Relaxed structures from a DFT study of these cases:
- an O vacancy with added H near the interface of HfO2 on Si(001)
- an O vacancy near the interface of HfO2 on Si(001)

They can include metastable forms and reference structures, such as a clean host or a free molecule. Learned potentials proposed many of the starting structures, and made any amorphous part.

A periodic cell (H5Hf39O89Si104, charge -1), relaxed in r2SCAN:
237
Lattice="10.8885 0 0 0 10.8885 0 -0.3885 -0.5417 31.6355" pbc="T T T"
O 1.34 9.355 0.157
O 1.209 4.159 0.26
Si 7.644 8.382 0.391
Si 0.168 10.484 0.412
Si 5.36 10.707 0.435
Si 2.415 3.078 0.553
Si 7.451 3.178 0.743
Si 5.838 4.976 0.729
Si -0.008 5.191 0.657
Si 2.398 8.225 0.703
Si 1.244 1.32 1.69
Si 9.332 9.482 1.704
Si 6.539 1.337 1.851
Si 9.315 4.028 1.931
Si 3.984 4.112 1.938
Si 6.703 6.798 1.905
Si 3.934 9.505 1.895
Si 1.146 6.751 1.983
Si 8.022 -0.012 3.126
Si 2.561 0.026 3.192
Si 10.737 2.611 3.16
Si 5.295 8.132 3.243
Si 10.637 8.159 3.218
Si 5.228 2.665 3.298
Si 2.599 5.451 3.289
Si 8.065 5.477 3.305
Si 1.169 9.532 4.541
Si 6.677 9.524 4.548
Si 3.884 1.326 4.649
Si 9.366 1.312 4.561
Si 1.203 4.023 4.551
Si 6.643 4.073 4.591
Si 3.926 6.815 4.644
Si 9.392 6.811 4.674
Si 5.302 -0.03 5.94
Si 10.712 -0.025 5.946
Si 8.022 2.701 5.927
Si 10.773 5.41 5.949
Si 2.536 8.181 5.941
Si 2.537 2.704 5.976
Si 5.291 5.434 5.973
Si 8 8.177 5.965
Si 1.174 1.341 7.32
Si 6.654 1.344 7.31
Si 3.92 4.071 7.326
Si 9.387 4.063 7.295
Si 1.221 6.785 7.329
Si 6.653 6.812 7.327
Si 3.925 9.514 7.303
Si 9.364 9.515 7.337
Si 2.564 -0.011 8.647
Si 8.04 5.445 8.644
Si 8.004 -0.011 8.69
Si 5.291 2.708 8.669
Si 10.727 2.715 8.677
Si 2.584 5.435 8.699
Si 10.728 8.142 8.677
Si 5.274 8.157 8.677
Si 3.9 1.351 10.023
Si 9.368 1.361 10.038
Si 6.673 4.099 9.996
Si 1.222 9.511 10.016
Si 1.212 4.063 10.052
Si 3.953 6.79 10.064
Si 9.387 6.774 10.057
Si 6.618 9.526 10.056
Si -0.125 0.006 11.351
Si 5.245 0.027 11.394
Si 2.562 2.693 11.416
Si 8.022 2.76 11.358
Si -0.105 5.438 11.417
Si 5.33 5.417 11.396
Si 7.971 8.115 11.367
Si 2.575 8.155 11.378
Si 9.366 9.514 12.614
Si 6.579 1.482 12.689
Si 3.97 4.046 12.748
Si 1.199 1.337 12.804
Si 9.418 4.063 12.755
Si 1.304 6.765 12.784
Si 6.657 6.757 12.812
Si 3.886 9.537 12.757
Si 7.992 0.065 13.803
Si -0.171 8.162 13.932
Si 2.713 5.412 14.13
Si 8.074 5.387 14.134
Si 5.226 8.142 14.078
Si 2.543 -0.026 14.168
Si -0.128 2.737 14.157
Si 5.279 2.758 14.195
Si 6.661 9.637 15.153
Si 9.221 1.34 15.3
Si 9.524 6.767 15.379
Si 1.12 9.429 15.413
Si 1.301 4.103 15.506
Si 3.948 1.286 15.559
Si 6.705 4.12 15.612
Si 4.004 6.797 15.62
Si 8.102 8.312 16.317
Si 10.309 10.591 16.493
Si 2.025 7.639 16.622
Si 5.543 0.011 16.742
Si 0.38 5.892 16.7
Si 7.682 2.316 16.784
Si 2.879 2.942 16.827
Si 5.88 5.964 16.917
H 3.953 3.957 17.135
O 6.893 7.402 17.166
O 9.152 9.456 17.156
O 6.594 1.163 17.337
O 10.589 0.4 17.989
H 8.389 2.823 17.988
H 2.232 8.122 18.011
O 5.018 9.886 17.969
O -0.034 5.441 18.215
O 2.447 2.438 18.37
O 5.764 5.823 18.572
Hf 5.943 8.019 19.097
Hf 9.222 10.217 19.238
O 7.72 8.912 19.286
Hf 0.999 1.413 19.403
O 1.666 10.316 19.513
O 3.899 7.888 19.611
Hf 3.651 9.995 19.666
O 10.57 2.838 19.765
O 8.538 6.145 19.847
O 8.066 0.857 19.856
Hf 10.094 4.858 19.93
O 4.302 1.038 19.959
O 5.932 3.001 20.019
Hf 3.898 3.136 20.236
O 10.101 8.746 20.268
Hf 6.805 4.948 20.435
O 2.465 4.559 20.497
O 8.477 3.757 20.613
O 5.487 9.706 20.592
O 10.483 0.38 20.739
Hf 6.229 0.887 20.746
O 6.498 7.174 20.803
O 2.058 1.962 21.059
O 4.8 5.056 21.055
Hf 3.306 6.603 21.141
Hf 8.399 7.848 21.166
Hf 9.201 1.995 21.34
Hf 0.838 9.586 21.45
O 0.315 5.268 21.529
O 1.496 7.64 21.566
O 2.928 10.054 21.61
O 7.638 9.842 21.842
O 7.301 1.92 22.154
O 4.03 2.862 22.251
Hf 1.625 3.801 22.281
O 4.385 7.656 22.345
O 9.125 6.349 22.412
O -0.255 2.814 22.548
O 6.893 4.941 22.485
O 5.235 0.442 22.621
Hf 3.184 0.844 22.729
Hf 5.7 9.077 22.727
O 10.168 8.725 22.818
O 3.017 5.42 22.936
Hf 0.151 6.759 22.99
O 1.055 -0.257 23.246
Hf 5.009 4.525 23.221
O 7.416 7.957 23.271
O 9.202 0.757 23.38
O 2.016 2.242 23.666
Hf 8.61 9.743 23.71
Hf 7.83 6.002 24.017
Hf 0.189 1.468 24.079
Hf 6.79 1.48 24.075
O 0.849 5.032 24.053
O 1.63 7.721 24.34
O 5.994 3.239 24.374
O 6.678 10.349 24.399
O 3.293 -0.259 24.481
O 5.722 5.988 24.513
O 4.973 8.588 24.749
O 9.929 6.653 24.835
Hf 2.613 5.984 24.95
O 3.665 4.23 25.096
O 8.544 4.412 25.211
Hf 1.653 9.568 25.267
O 0.243 2.852 25.533
O 5.13 1.332 25.582
O 8.862 9.606 25.697
O 0.719 0.393 25.785
O 7.992 1.505 25.755
Hf 10.511 4.798 25.769
O 7.65 7.026 25.852
Hf 4.78 10.27 25.886
Hf 5.677 7.256 26.1
Hf 4.378 2.981 26.418
O 1.41 5.654 26.546
O 3.659 6.829 26.484
Hf 9.411 7.765 26.573
O 0.351 8.701 26.724
Hf 7.798 3.278 26.848
O 3.054 9.492 26.781
O 5.94 4.174 26.891
O 6.229 9.199 27.042
Hf 8.009 -0.144 27.31
O 2.507 2.686 27.348
Hf 0.48 1.821 27.358
O 9.777 3.377 27.354
O 9.894 5.987 27.511
O 4.498 0.323 27.94
O 9.82 0.491 27.861
O 7.099 1.69 28.014
Hf 2.341 6.665 28.124
O 6.118 6.729 28.117
O 8.902 8.896 28.214
O 1.436 0.218 28.543
O 7.829 4.318 28.737
O 3.679 5.28 28.679
Hf -0.069 9.72 28.703
O 4.737 2.943 28.764
Hf 3.128 9.931 28.815
Hf 5.858 4.883 28.885
Hf 10.091 4.621 29.027
O 1.641 8.462 28.994
O 0.529 2.969 29.09
O 6.938 -0.453 29.186
Hf 2.503 3.614 29.168
O 1.203 5.364 29.178
O 4.369 8.426 29.229
Hf 6.358 8.472 29.196
Hf 5.641 1.159 29.288
O 7.493 7.358 30.493
O 10.222 10.243 30.521
O 4.429 -0.046 30.638
O 2.785 2.426 30.745
O 5.378 4.862 30.799
H 7.25 2.295 30.889
O 9.784 5.119 30.915
H 2.663 7.008 31.179
O 6.085 9.014 31.564

A periodic cell (H5Hf39O89Si104, charge -1), relaxed in r2SCAN:
237
Lattice="10.8885 0 0 0 10.8885 0 -0.3885 -0.5417 31.6355" pbc="T T T"
O 1.23 9.343 0.152
O 1.11 4.152 0.274
Si 7.628 8.437 0.398
Si 0.094 10.503 0.387
Si 5.355 10.776 0.371
Si 2.344 3.099 0.52
Si 10.797 5.209 0.631
Si 2.326 8.233 0.648
Si 7.375 3.212 0.722
Si 5.763 5.01 0.732
Si 1.17 1.336 1.645
Si 9.277 9.519 1.711
Si 6.473 1.374 1.831
Si 3.88 9.538 1.79
Si 3.899 4.133 1.91
Si 9.228 4.053 1.903
Si 1.07 6.769 1.937
Si 6.632 6.84 1.878
Si 2.487 0.024 3.116
Si 7.932 0.008 3.096
Si 10.643 2.615 3.104
Si 2.496 5.457 3.241
Si 5.193 8.157 3.179
Si 10.561 8.164 3.18
Si 5.134 2.679 3.254
Si 7.969 5.495 3.267
Si 9.268 1.328 4.508
Si 1.093 4.03 4.487
Si 6.536 4.085 4.533
Si 1.085 9.54 4.473
Si 6.569 9.538 4.487
Si 3.783 1.328 4.579
Si 3.817 6.831 4.57
Si 9.296 6.823 4.622
Si 5.185 -0.031 5.873
Si 10.605 -0.031 5.868
Si 2.419 2.698 5.895
Si 7.901 2.702 5.86
Si 5.156 5.426 5.893
Si 10.655 5.404 5.885
Si 2.42 8.177 5.874
Si 7.88 8.179 5.896
Si 1.054 1.339 7.229
Si 6.528 1.343 7.234
Si 9.253 4.062 7.216
Si 6.511 6.802 7.221
Si 3.799 9.511 7.22
Si 3.782 4.062 7.25
Si 1.092 6.783 7.252
Si 9.243 9.517 7.255
Si 7.874 5.431 8.541
Si 2.423 -0.026 8.555
Si 7.868 -0.022 8.611
Si 5.145 2.688 8.592
Si 10.587 2.696 8.578
Si 2.428 5.414 8.625
Si 5.129 8.13 8.575
Si 10.585 8.129 8.598
Si 3.754 1.313 9.934
Si 9.235 1.354 9.946
Si 6.516 4.089 9.901
Si 9.199 6.764 9.94
Si 1.076 9.507 9.921
Si 6.476 9.478 9.939
Si 1.032 4.043 9.963
Si 3.797 6.779 9.964
Si 5.087 -0.073 11.285
Si 10.605 -0.021 11.275
Si 2.388 2.657 11.301
Si 7.87 2.749 11.257
Si 5.162 5.407 11.298
Si 10.528 5.396 11.307
Si 2.406 8.137 11.287
Si 7.809 8.092 11.299
Si 6.46 1.378 12.502
Si 3.775 4.027 12.598
Si 1.02 6.769 12.602
Si 9.205 9.49 12.55
Si 1.033 1.315 12.71
Si 9.17 4.07 12.726
Si 6.479 6.736 12.735
Si 3.742 9.453 12.702
Si 7.833 0.035 13.776
Si 5.125 2.647 13.932
Si 2.394 5.383 13.904
Si 10.515 8.122 13.926
Si 2.389 -0.069 14.074
Si 10.562 2.717 14.06
Si 5.078 8.07 14.082
Si 7.808 5.385 14.169
Si 6.511 9.606 15.133
Si 9.089 1.336 15.269
Si 3.797 1.312 15.358
Si 1.097 4.07 15.374
Si 3.664 6.65 15.417
Si 9.272 6.78 15.426
Si 0.986 9.405 15.357
Si 6.351 3.962 15.452
Si 10.272 -0.226 16.52
Si 7.977 8.438 16.459
Si 5.351 0.089 16.65
Si 2.801 3.002 16.637
Si 4.453 4.763 16.619
Si 0.199 5.844 16.645
Si 1.855 7.595 16.582
Si 7.504 2.347 16.715
O 6.458 1.174 17.246
O 9.108 9.563 17.177
O 6.82 7.892 17.409
H 8.193 2.929 17.893
O 4.677 10.142 17.867
O -0.195 0.421 17.977
H 2.17 7.969 17.983
O 2.444 2.404 18.146
H 4.683 5.044 18.058
O -0.05 5.351 18.165
O 6.235 5.863 19.093
Hf 6.15 7.777 19.292
Hf 9.388 10.192 19.299
Hf 1.216 1.422 19.435
O 7.935 8.872 19.539
O 1.84 10.322 19.534
O 4.028 7.794 19.647
Hf 3.821 9.936 19.705
O -0.119 2.817 19.835
O 8.212 0.814 19.939
Hf 10.236 4.824 19.979
O 8.779 6.196 20.037
O 6.166 3.053 20.075
O 4.566 0.977 20.169
O 10.362 8.743 20.251
Hf 4.24 3.074 20.504
O 2.715 4.477 20.554
O 5.621 9.58 20.626
O 8.688 3.731 20.713
Hf 6.986 4.899 20.65
O -0.229 0.371 20.756
Hf 6.454 0.626 20.961
O 2.312 1.967 21.085
Hf 3.379 6.493 21.169
O 4.989 4.988 21.345
O 6.726 7.286 21.257
Hf 8.687 7.85 21.264
Hf 9.358 1.947 21.421
O 0.506 5.267 21.527
Hf 1.014 9.576 21.484
O 1.633 7.605 21.625
O 3.057 10.048 21.667
O 7.703 9.93 22.006
O 7.424 1.862 22.282
Hf 1.728 3.752 22.301
O 4.367 7.558 22.426
O 4.469 2.658 22.478
O 9.272 6.287 22.536
O -0.102 2.806 22.598
O 7.073 4.783 22.746
Hf 5.85 8.774 22.69
O 5.458 0.135 22.846
O 10.248 8.688 22.776
Hf 3.411 0.74 22.862
O 3.131 5.289 23.012
Hf 0.291 6.72 23.062
O 1.136 -0.343 23.322
O 9.448 0.723 23.32
Hf 5.167 4.466 23.434
O 7.65 8.042 23.511
O 2.181 2.185 23.658
Hf 8.806 9.762 23.758
Hf 0.355 1.433 24.123
O 0.942 4.994 24.083
Hf 7.953 6.038 24.096
Hf 6.825 1.511 24.19
O 1.724 7.658 24.4
O 5.787 6.063 24.54
O 3.331 10.427 24.508
O 5.24 8.647 24.748
O 6.304 3.299 24.83
O 10.066 6.68 24.91
Hf 2.726 5.915 25.003
O 6.952 -0.309 25.068
O 3.812 4.179 25.187
O 8.691 4.487 25.22
O 4.91 1.361 25.29
Hf 1.704 9.497 25.343
O 0.39 2.841 25.567
O 8.319 1.672 25.653
O 9.166 9.567 25.697
O 0.818 0.359 25.84
Hf -0.267 4.764 25.806
Hf 4.868 10.305 25.857
O 7.723 6.969 25.99
Hf 5.749 7.27 26.19
Hf 4.514 2.918 26.531
O 3.725 6.851 26.505
O 1.501 5.607 26.576
Hf 9.491 7.713 26.642
Hf 7.765 3.383 26.703
O 3.144 9.443 26.819
O 0.473 8.597 26.877
Hf 7.999 -0.105 27.02
O 5.9 4.373 26.98
O 6.271 9.196 27.108
O 9.775 3.361 27.335
Hf 0.488 1.817 27.381
O 2.582 2.727 27.383
O 6.756 1.718 27.53
O 9.975 5.948 27.546
O 9.812 0.494 27.805
O 4.454 0.446 27.853
Hf 2.316 6.704 28.14
O 6.181 6.818 28.215
O 8.889 8.889 28.21
O 1.432 0.24 28.57
O 7.839 4.272 28.733
O 3.68 5.385 28.747
Hf -0.089 9.766 28.694
O 4.775 3.029 28.841
Hf 3.161 9.954 28.796
Hf 5.908 4.969 28.926
Hf 10.081 4.574 29.02
O 7.05 -0.26 29.086
O 0.552 2.986 29.089
O 1.725 8.507 29.092
Hf 5.665 1.209 29.184
Hf 2.536 3.68 29.156
O 1.197 5.39 29.203
Hf 6.521 8.609 29.177
O 4.538 8.624 29.298
O 7.561 7.425 30.528
O 10.15 10.279 30.51
O 4.471 0.085 30.606
O 2.741 2.472 30.743
O 5.323 4.932 30.831
H 7.199 2.333 30.877
O 9.706 5.124 30.897
H 2.579 6.988 31.142
O 6.141 9.125 31.569

A periodic cell (H5Hf39O89Si104, charge +3), relaxed in r2SCAN:
237
Lattice="10.8885 0 0 0 10.8885 0 -0.3885 -0.5417 31.6355" pbc="T T T"
O 1.201 4.164 0.239
O 1.307 9.361 0.152
Si 7.635 8.371 0.399
Si 0.144 10.494 0.428
Si 5.343 10.694 0.434
Si 2.397 3.072 0.543
Si 10.87 5.189 0.65
Si 7.426 3.181 0.723
Si 5.809 4.974 0.742
Si 2.368 8.224 0.675
Si 1.227 1.323 1.683
Si 9.311 9.481 1.7
Si 6.522 1.334 1.825
Si 9.298 4.02 1.905
Si 3.957 4.107 1.931
Si 6.685 6.794 1.903
Si 3.909 9.493 1.873
Si 1.13 6.75 1.964
Si 7.998 -0.013 3.103
Si 10.715 2.608 3.138
Si 2.545 0.02 3.166
Si 5.271 8.129 3.221
Si 10.619 8.155 3.195
Si 5.209 2.658 3.272
Si 2.576 5.45 3.268
Si 8.052 5.468 3.28
Si 9.343 1.31 4.528
Si 1.178 4.022 4.518
Si 1.149 9.529 4.505
Si 6.653 9.523 4.515
Si 3.866 1.318 4.615
Si 6.624 4.067 4.555
Si 3.904 6.813 4.613
Si 9.375 6.805 4.641
Si 5.282 -0.035 5.903
Si 10.691 -0.029 5.902
Si 2.515 2.7 5.932
Si 7.998 2.698 5.889
Si 5.27 5.428 5.93
Si 10.751 5.406 5.912
Si 2.512 8.18 5.903
Si 7.978 8.173 5.922
Si 9.36 4.061 7.248
Si 1.151 1.338 7.269
Si 6.63 1.342 7.262
Si 3.897 4.066 7.275
Si 1.197 6.784 7.28
Si 6.629 6.808 7.275
Si 3.901 9.512 7.255
Si 9.343 9.511 7.284
Si 2.542 -0.01 8.596
Si 7.981 -0.017 8.635
Si 5.265 2.704 8.62
Si 10.704 2.715 8.625
Si 2.557 5.428 8.646
Si 8.013 5.44 8.594
Si 10.702 8.139 8.626
Si 5.251 8.156 8.623
Si 6.646 4.093 9.94
Si 3.876 1.35 9.971
Si 9.345 1.358 9.974
Si 1.183 4.062 9.997
Si 3.931 6.782 9.997
Si 9.356 6.774 9.997
Si 1.198 9.509 9.951
Si 6.599 9.52 9.995
Si 5.229 0.02 11.342
Si 10.737 0 11.291
Si 7.994 2.751 11.302
Si 5.306 5.417 11.342
Si 2.55 8.15 11.31
Si 7.944 8.111 11.325
Si 2.534 2.696 11.365
Si 10.741 5.432 11.367
Si 6.572 1.467 12.642
Si 9.343 9.514 12.56
Si 1.163 1.339 12.738
Si 3.936 4.054 12.69
Si 9.357 4.071 12.706
Si 1.255 6.786 12.711
Si 3.877 9.509 12.685
Si 6.625 6.752 12.764
Si 7.981 0.063 13.799
Si 10.692 8.171 13.922
Si 2.498 -0.063 14.078
Si 10.69 2.713 14.1
Si 2.695 5.441 14.083
Si 8.028 5.381 14.128
Si 5.204 8.139 14.052
Si 5.275 2.795 14.154
Si 6.673 9.597 15.133
Si 9.187 1.34 15.316
Si 3.977 1.224 15.43
Si 1.223 4.146 15.41
Si 9.493 6.758 15.362
Si 1.117 9.429 15.4
Si 6.67 4.126 15.643
Si 3.972 6.813 15.604
Si 8.102 8.297 16.364
Si 10.312 10.602 16.518
Si 2.522 2.6 16.553
Si 2.004 7.644 16.643
Si 5.525 -0.048 16.728
Si 0.341 5.891 16.733
Si 7.635 2.315 16.835
Si 5.836 5.993 16.964
O 6.883 7.403 17.174
O 9.16 9.446 17.157
O 6.511 1.158 17.334
O 10.585 0.415 17.993
H 8.344 2.785 18.045
H 2.159 8.089 18.047
O 4.965 9.872 17.956
O 2.31 2.3 18.116
O -0.026 5.437 18.239
O 5.667 5.914 18.599
H 5.049 1.352 18.944
Hf 5.941 8.001 19.169
Hf 9.257 10.226 19.248
O 7.687 8.982 19.288
Hf 1.017 1.428 19.475
O 1.657 10.306 19.485
O 3.836 7.854 19.62
O 5.912 3.329 19.728
Hf 3.6 9.874 19.664
O 4.591 1.065 19.757
O 10.609 2.876 19.809
O 8.549 6.189 19.844
O 8.115 0.881 19.868
Hf 10.093 4.886 19.982
O 10.099 8.759 20.279
Hf 4.061 3.249 20.451
O 2.529 4.563 20.527
Hf 6.824 4.985 20.505
O 5.414 9.576 20.62
O 10.507 0.406 20.746
O 8.497 3.787 20.682
Hf 6.436 0.481 20.931
O 6.516 7.174 20.851
O 2.227 1.969 21.001
O 4.834 5.09 21.218
Hf 3.259 6.577 21.216
Hf 8.429 7.852 21.208
Hf 9.202 2.021 21.39
O 0.355 5.321 21.532
Hf 0.831 9.606 21.487
O 1.506 7.678 21.609
O 2.94 10.119 21.567
O 7.596 9.893 21.834
O 7.269 1.86 22.175
Hf 1.598 3.835 22.323
O 4.23 2.781 22.366
O 9.138 6.36 22.416
O 4.329 7.64 22.412
O 5.209 0.301 22.649
O -0.246 2.839 22.563
O 6.932 4.916 22.563
Hf 3.181 0.8 22.842
O 10.156 8.758 22.817
Hf 5.647 8.99 22.896
O 3.006 5.383 22.985
Hf 0.157 6.791 23.05
O 1.1 -0.2 23.219
O 7.451 7.996 23.276
O 9.243 0.755 23.361
Hf 5.054 4.533 23.361
O 2.025 2.278 23.645
Hf 8.61 9.77 23.792
Hf 0.199 1.479 24.114
O 0.833 5.039 24.065
Hf 7.859 6.017 24.066
Hf 6.763 1.502 24.151
O 1.626 7.726 24.374
O 6.711 10.356 24.447
O 3.281 -0.296 24.54
O 6.106 3.297 24.522
O 5.749 6.046 24.546
O 4.971 8.606 24.819
O 9.93 6.681 24.856
Hf 2.613 5.984 25.012
O 3.704 4.245 25.153
O 8.564 4.444 25.231
Hf 1.644 9.539 25.376
O 5.08 1.348 25.562
O 0.278 2.862 25.555
O 8.016 1.515 25.749
O 8.921 9.627 25.728
O 0.705 0.384 25.789
Hf 10.521 4.797 25.807
O 7.659 7.07 25.873
Hf 4.758 10.294 25.986
Hf 5.69 7.264 26.191
Hf 4.387 2.991 26.508
O 3.658 6.854 26.512
O 1.411 5.665 26.579
Hf 9.415 7.763 26.637
O 0.365 8.677 26.79
O 3.047 9.502 26.848
Hf 7.781 3.308 26.851
O 5.931 4.234 26.937
O 6.231 9.218 27.074
Hf 8.018 -0.126 27.346
Hf 0.481 1.83 27.396
O 2.509 2.709 27.384
O 9.768 3.38 27.355
O 9.885 5.984 27.529
O 9.818 0.51 27.891
O 4.486 0.35 27.972
O 7.052 1.697 27.975
Hf 2.352 6.697 28.184
O 6.146 6.755 28.163
O 8.894 8.917 28.242
O 1.428 0.235 28.562
O 3.682 5.299 28.701
O 4.747 2.963 28.786
O 7.832 4.31 28.752
Hf -0.071 9.742 28.76
Hf 5.871 4.907 28.931
Hf 3.127 9.959 28.911
Hf 10.078 4.621 29.05
O 0.52 2.985 29.105
O 1.642 8.498 29.058
O 6.944 -0.418 29.216
Hf 2.493 3.644 29.202
O 1.196 5.388 29.199
O 4.359 8.423 29.216
Hf 6.358 8.501 29.248
Hf 5.649 1.186 29.324
O 7.493 7.35 30.503
O 10.188 10.285 30.548
O 4.399 -0.067 30.633
O 2.781 2.412 30.744
O 5.339 4.879 30.822
H 7.214 2.309 30.861
O 9.76 5.133 30.922
H 2.631 7.01 31.148
O 6.07 9.004 31.551

A periodic cell (H5Hf39O89Si104, charge +3), relaxed in r2SCAN:
237
Lattice="10.8885 0 0 0 10.8885 0 -0.3885 -0.5417 31.6355" pbc="T T T"
O 1.325 9.378 0.15
O 1.224 4.198 0.226
Si 7.649 8.381 0.401
Si 0.148 10.496 0.427
Si 5.356 10.702 0.424
Si 2.388 3.076 0.563
Si 10.869 5.2 0.637
Si 7.438 3.192 0.721
Si 5.822 4.988 0.737
Si 2.381 8.236 0.674
Si 1.221 1.33 1.692
Si 9.322 9.489 1.709
Si 6.533 1.344 1.822
Si 9.311 4.029 1.906
Si 3.967 4.118 1.927
Si 6.696 6.805 1.904
Si 3.923 9.505 1.869
Si 1.132 6.762 1.955
Si 8.01 0.002 3.103
Si 10.721 2.621 3.148
Si 2.558 0.034 3.164
Si 5.285 8.144 3.221
Si 10.634 8.166 3.198
Si 5.223 2.673 3.269
Si 2.584 5.465 3.26
Si 8.068 5.482 3.279
Si 9.352 1.322 4.534
Si 1.193 4.037 4.519
Si 1.166 9.542 4.505
Si 6.667 9.537 4.517
Si 3.881 1.333 4.614
Si 6.64 4.081 4.552
Si 3.915 6.826 4.608
Si 9.39 6.818 4.644
Si 5.298 -0.018 5.904
Si 10.708 -0.015 5.902
Si 2.532 2.717 5.934
Si 8.012 2.715 5.891
Si 5.285 5.444 5.924
Si 10.768 5.421 5.916
Si 2.53 8.194 5.903
Si 7.994 8.189 5.923
Si 1.168 1.353 7.27
Si 6.649 1.358 7.264
Si 3.918 4.085 7.274
Si 9.378 4.076 7.251
Si 1.217 6.8 7.282
Si 6.644 6.822 7.273
Si 3.92 9.526 7.256
Si 9.362 9.527 7.284
Si 2.563 0.005 8.597
Si 8.004 0.002 8.637
Si 5.287 2.725 8.619
Si 10.722 2.73 8.627
Si 2.581 5.447 8.646
Si 8.031 5.459 8.593
Si 5.272 8.172 8.624
Si 10.723 8.158 8.626
Si 6.669 4.112 9.943
Si 3.9 1.369 9.965
Si 9.367 1.373 9.983
Si 1.208 4.078 9.992
Si 3.953 6.802 10.002
Si 9.377 6.793 9.993
Si 1.218 9.527 9.955
Si 6.621 9.538 9.994
Si -0.125 0.019 11.303
Si 5.253 0.042 11.337
Si 8.018 2.772 11.308
Si 5.33 5.436 11.346
Si 7.973 8.136 11.323
Si 2.572 8.172 11.317
Si 2.559 2.711 11.36
Si -0.122 5.451 11.356
Si 6.595 1.482 12.644
Si 9.37 9.533 12.572
Si 1.2 1.358 12.748
Si 3.959 4.065 12.687
Si 9.399 4.089 12.701
Si 1.273 6.799 12.709
Si 3.898 9.545 12.685
Si 6.657 6.777 12.758
Si 8.011 0.089 13.808
Si -0.168 8.184 13.932
Si 5.237 8.179 14.031
Si 2.532 -0.035 14.108
Si -0.153 2.738 14.106
Si 2.711 5.447 14.073
Si 8.073 5.406 14.11
Si 5.288 2.801 14.154
Si 6.683 9.643 15.138
Si 9.238 1.367 15.317
Si 1.262 4.159 15.442
Si 9.522 6.775 15.377
Si 1.141 9.447 15.413
Si 3.994 1.257 15.49
Si 3.981 6.848 15.549
Si 6.706 4.139 15.591
Si 8.117 8.327 16.345
Si 10.326 -0.278 16.534
Si 2.564 2.646 16.64
Si 2.039 7.664 16.649
Si 5.565 -0.003 16.771
Si 7.684 2.349 16.817
Si 0.376 5.911 16.755
Si 5.858 6.027 16.836
O 6.885 7.423 17.129
O 9.162 9.469 17.156
O 6.601 1.176 17.321
O 10.597 0.4 18.019
H 8.367 2.858 18.033
O 5.028 9.872 17.966
H 2.248 8.093 18.051
O 2.381 2.392 18.232
O 0.046 5.439 18.264
O 5.684 5.879 18.462
Hf 5.953 8.03 19.137
O 7.743 8.895 19.271
Hf 9.237 10.212 19.278
Hf 1.011 1.392 19.479
O 1.679 10.295 19.52
H 4.807 5.446 19.565
O 3.896 7.878 19.649
Hf 3.66 9.978 19.706
O 10.579 2.815 19.785
O 8.58 6.076 19.833
O 8.096 0.867 19.878
O 4.372 1.02 19.911
Hf 10.158 4.829 19.993
O 5.991 3.011 20.089
Hf 3.945 3.054 20.341
O 10.116 8.731 20.283
Hf 6.925 4.907 20.544
O 4.714 5.164 20.532
O 2.436 4.413 20.576
O 5.52 9.672 20.596
O 10.511 0.364 20.76
Hf 6.276 0.834 20.786
O 8.562 3.759 20.796
O 6.546 7.109 20.774
O 2.147 1.887 21.082
Hf 8.42 7.843 21.193
Hf 3.273 6.662 21.261
Hf 9.229 1.95 21.432
Hf 0.85 9.575 21.482
O 0.349 5.292 21.579
O 1.502 7.638 21.62
O 2.955 10.019 21.625
O 7.673 9.846 21.834
O 7.309 1.882 22.207
O 4.186 2.875 22.309
Hf 1.642 3.797 22.354
O 9.09 6.307 22.42
O 4.425 7.665 22.375
O 6.699 4.962 22.506
O 5.241 0.384 22.641
O -0.202 2.792 22.574
Hf 3.191 0.771 22.809
O 10.182 8.703 22.822
Hf 5.727 9.093 22.802
O 3.162 5.361 22.976
Hf 0.133 6.748 23.056
O 1.086 -0.249 23.238
O 7.439 7.963 23.264
O 9.258 0.741 23.379
Hf 5.035 4.371 23.579
O 2.07 2.227 23.691
Hf 8.651 9.732 23.744
Hf 6.814 1.435 24.129
Hf 0.233 1.454 24.134
O 0.899 5.023 24.073
Hf 7.814 6.016 24.06
O 1.652 7.68 24.375
O 6.733 10.32 24.413
O 3.278 -0.316 24.517
O 6.289 3.275 24.604
O 5.716 5.993 24.604
O 9.929 6.652 24.848
O 4.991 8.613 24.785
Hf 2.641 5.957 25.016
O 3.712 4.146 25.244
O 8.575 4.442 25.189
Hf 1.648 9.517 25.357
O 5.082 1.348 25.521
O 0.293 2.844 25.571
O 8.916 9.599 25.711
O 0.713 0.357 25.813
O 8.047 1.457 25.752
Hf 10.518 4.775 25.804
O 7.645 7.058 25.847
Hf 4.759 10.289 25.942
Hf 5.672 7.293 26.176
O 3.651 6.844 26.524
O 1.412 5.644 26.568
Hf 9.41 7.757 26.618
Hf 4.336 2.86 26.66
Hf 7.721 3.288 26.77
O 0.37 8.643 26.785
O 3.059 9.507 26.833
O 5.858 4.174 26.961
O 6.239 9.244 27.059
Hf 8.006 -0.137 27.317
O 9.712 3.353 27.325
Hf 0.436 1.811 27.416
O 2.447 2.694 27.462
O 9.868 5.961 27.501
O 4.456 0.427 27.939
O 9.801 0.477 27.902
O 7.006 1.692 27.929
O 6.133 6.759 28.149
Hf 2.301 6.67 28.177
O 8.879 8.884 28.236
O 1.408 0.22 28.574
O 7.798 4.313 28.709
O 3.627 5.286 28.736
O 4.724 2.956 28.848
Hf -0.077 9.719 28.763
Hf 5.838 4.912 28.915
Hf 3.132 9.962 28.884
Hf 9.98 4.6 29.029
O 1.659 8.491 29.05
O 0.434 2.978 29.123
O 6.951 -0.409 29.21
O 1.126 5.387 29.194
O 4.407 8.481 29.223
Hf 6.399 8.504 29.24
Hf 5.653 1.181 29.334
Hf 2.398 3.655 29.262
O 7.519 7.359 30.508
O 10.177 10.266 30.547
O 4.409 -0.049 30.63
O 2.746 2.387 30.756
O 5.364 4.906 30.821
H 7.226 2.319 30.858
O 9.73 5.116 30.916
H 2.642 7.02 31.147
O 6.091 9.017 31.549
